Tetragonal CuAl3N2S2 from first principles

This crystal was modelled from CuIn3P2S2 (P-4m2; itself a constructed crystal) by replacing P by N, then replacing In by Al.

Our DFT code relaxed the cell in r2SCAN, with our DFT code's soft PAW datasets, plane waves to 500 eV, Gaussian smearing of 0.02 eV. That geometry also served for the hybrid HSE06 (VASP). A copy was also relaxed with PBEsol (our DFT code).

Computing times, on virtual CPUs of a shared AMD EPYC server
Method | k-points | One run
r2SCAN (our DFT code) | 7×7×3 | 25 s on 1 CPU
r2SCAN (VASP) | 7×7×3 | not given
PBEsol (our DFT code) | 7×7×3 | 16 s on 1 CPU
LAK (VASP) | 7×7×3 | not given
mTASK (VASP) | 7×7×3 | not given
HSE06 (VASP) | 4×4×2 | not given
HISS (our DFT code) | 5×5×2 | 50 s on 1 CPU
One run is the wall time to compute the 8-atom cell from scratch, at fixed geometry with those k-points, plus any analysis of its bands, orbitals and charges, which differs between methods. Semilocal runs correct the energies, forces and stresses of HISS (our DFT code) for a coarse k-mesh, and a single run's time leaves them out.

The formation energy's elemental references include the S8 molecule.

data_CuAl3N2S2
_symmetry_space_group_name_H-M 'P-4m2'
_symmetry_Int_Tables_number 115
_cell_length_a 3.374
_cell_length_b 3.374
_cell_length_c 9.78
_cell_angle_alpha 90
_cell_angle_beta 90
_cell_angle_gamma 90
loop_
_atom_site_label
_atom_site_fract_x
_atom_site_fract_y
_atom_site_fract_z
N1 0 0.5 0.4022
S1 0.5 0 0.1536
Cu1 0 0 0
Al1 0 0 0.5
Al2 0.5 0.5 0.3006

Cu has 4 S at 2.26 Å.

Band gap (eV): r2SCAN gives 1.17, HSE06 gives 1.93, PBEsol gives 0.76
Formation energy (eV/atom): r2SCAN gives −1.148, PBEsol gives −1.016
Volume per atom (Å³): r2SCAN gives 13.92, PBEsol gives 13.83
Bulk modulus (GPa): PBEsol gives 135
Harmonic-mean electron mass (m_e): r2SCAN gives 0.348, PBEsol gives 0.273
Shear modulus (GPa): PBEsol gives 56

In r2SCAN the gap is indirect; the valence edge is mainly S p and Cu d. mTASK in the program VASP disagrees on the harmonic-mean electron mass, giving 0.738 m_e. The hybrid HISS in our DFT code disagrees on the harmonic-mean electron mass, giving 0.687 m_e.

At 0 K, r2SCAN finds no imaginary vibration at the zone centre.